Relaxed structures: R-3m CuCrO2(1-102) on P4/nmm BaHCl(001)

2 cells of CuCrO2(1-102) on 2 of BaHCl(001), with [1-10-1] along [110]; the film is strained by +4.0% and +3.6% in the plane and −3.2% along its normal. The learned potential PET-MAD placed the film on the substrate, for up to three pairs of terminations. DFT then relaxed up to 6 Å on each side of the interface, with the rest of the substrate held and the rest of the film rigid, and the same atoms of each slab alone.

The interface (12 Ba, 12 Cl, 16 Cr, 16 Cu, 12 H and 32 O atoms), relaxed in r2SCAN+rVV10:
100
Lattice="4.369 4.369 0 -4.369 4.369 0 0 0 51.84" pbc="T T F"
Cl -2.184 4.371 6.598
Cl 2.185 4.371 6.598
Ba 0.003 2.184 7.636
Ba 0.002 6.553 7.636
H 2.18 2.182 9.13
H -0.001 4.366 9.13
H 2.18 6.551 9.13
H -0.001 8.735 9.13
Ba -2.188 4.371 10.617
Ba 2.181 4.371 10.617
Cl 0 2.185 11.61
Cl 0 6.554 11.61
Cl -2.184 4.369 13.812
Cl 2.185 4.369 13.812
Ba 0 2.185 14.808
Ba 0 6.554 14.808
H 0 0 16.305
H -2.185 2.185 16.305
H 2.185 2.185 16.305
H 0 4.369 16.305
Ba -2.184 4.369 17.802
Ba 2.185 4.369 17.802
Cl 0 2.185 18.797
Cl 0 6.554 18.797
Cl -2.184 4.369 21
Cl 2.185 4.369 21
Ba 0.008 6.561 21.948
Ba -0.009 2.176 22.038
H -0.013 4.414 23.479
H -2.14 6.541 23.479
H 2.136 6.57 23.472
H 0.017 8.689 23.472
Ba 2.166 4.351 24.878
Ba -2.129 4.425 25.062
Cl -0.09 2.095 25.704
Cl 0.108 6.662 25.939
O 2.186 2.21 28.036
O 0.027 4.369 28.036
Cr -0.235 6.317 28.346
Cu 0.907 0.941 28.473
Cu -1.242 3.09 28.473
Cr 1.887 4.07 28.498
O 3.954 3.976 28.719
O 1.793 6.137 28.719
O -0.441 6.111 30.277
O 1.736 3.919 30.373
Cu 0.428 2.613 30.712
Cu -1.745 4.808 30.672
Cr 1.533 5.914 30.674
Cr -0.637 8.085 30.674
O -0.863 1.322 31.092
O -3.04 3.513 31.087
O 1.244 5.616 32.605
O -0.932 7.792 32.605
Cu -0.055 4.308 33.028
Cr 3.223 5.398 33.027
Cu -2.24 6.493 33.028
Cr 1.038 7.583 33.027
O 0.803 0.854 33.496
O -1.381 3.038 33.496
O 2.874 4.995 34.911
O 0.69 7.179 34.911
Cr -1.728 2.632 35.38
Cu 1.548 3.726 35.381
Cr -3.912 4.816 35.38
Cu -0.637 5.911 35.381
O 0.222 2.457 35.849
O -1.963 4.641 35.849
O -2.076 2.229 37.264
O -4.261 4.413 37.264
Cr -0.125 2.05 37.733
Cr -2.309 4.235 37.733
Cu 0.966 5.329 37.734
Cu -1.219 7.514 37.734
O 1.824 1.875 38.202
O -0.36 4.059 38.202
O -0.473 1.647 39.617
O -2.658 3.832 39.617
Cr -0.707 3.653 40.086
Cu 2.569 4.747 40.087
Cr -2.891 5.837 40.086
Cu 0.384 6.932 40.087
O 1.243 3.478 40.555
O -0.942 5.662 40.555
O 1.194 1.212 42.005
O -0.99 3.396 42.005
Cu 4.271 4.291 42.399
Cu 2.086 6.476 42.399
Cr 0.976 3.187 42.468
Cr -1.208 5.371 42.468
O 2.972 3.001 42.815
O 0.787 5.185 42.815
O 0.767 2.968 44.426
O -1.418 5.152 44.426
Cu -0.572 1.642 44.735
Cr 2.864 2.909 44.716
Cu -2.756 3.826 44.735
Cr 0.679 5.093 44.716
O 2.498 4.728 45.211
O 0.313 6.912 45.211

The strained slab of R-3m CuCrO2(1-102) alone (16 Cr, 16 Cu and 32 O atoms), relaxed in r2SCAN+rVV10:
64
Lattice="4.369 4.369 0 -4.369 4.369 0 0 0 30.72" pbc="T T F"
O 2.185 2.191 6.841
O 0 4.375 6.841
Cr 1.895 4.085 7.223
Cr -0.29 6.27 7.223
Cu 0.911 0.917 7.25
Cu -1.274 3.102 7.25
O 3.95 3.96 7.491
O 1.766 6.144 7.491
O 1.747 3.941 9.116
O -0.438 6.125 9.116
Cu 0.44 2.635 9.481
Cr 3.733 3.742 9.463
Cu -1.745 4.819 9.48
Cr 1.55 5.928 9.463
O -0.852 1.344 9.882
O -3.037 3.529 9.882
O 3.455 3.465 11.4
O 1.27 5.65 11.4
Cu 2.152 2.163 11.829
Cu -0.032 4.348 11.829
Cr 3.246 5.438 11.829
Cr 1.061 7.622 11.829
O 0.826 0.893 12.298
O -1.358 3.078 12.298
O 2.897 5.035 13.713
O 0.713 7.219 13.713
Cr 0.48 0.487 14.182
Cr -1.705 2.671 14.182
Cu 1.57 3.766 14.183
Cu -0.614 5.95 14.183
O 0.245 2.496 14.651
O -1.94 4.681 14.651
O -2.053 2.268 16.066
O -4.238 4.453 16.066
Cr -0.102 2.09 16.535
Cu 3.173 3.184 16.536
Cr -2.287 4.274 16.535
Cu 0.989 5.369 16.536
O 1.847 1.914 17.004
O -0.337 4.099 17.004
O -0.451 1.687 18.419
O -2.635 3.871 18.419
Cr 1.501 1.508 18.888
Cr -0.684 3.692 18.888
Cu 2.592 4.787 18.889
Cu 0.407 6.972 18.889
O 1.266 3.517 19.357
O -0.919 5.702 19.357
O 1.217 1.251 20.807
O -0.968 3.436 20.807
Cu 4.294 4.331 21.2
Cu 2.109 6.515 21.2
Cr 0.999 3.226 21.27
Cr -1.185 5.411 21.27
O 2.995 3.04 21.616
O 0.81 5.225 21.616
O 0.79 3.007 23.227
O -1.395 5.192 23.227
Cu -0.549 1.681 23.537
Cr 2.886 2.948 23.518
Cu -2.733 3.866 23.537
Cr 0.702 5.133 23.518
O 2.521 4.767 24.013
O 0.336 6.952 24.013
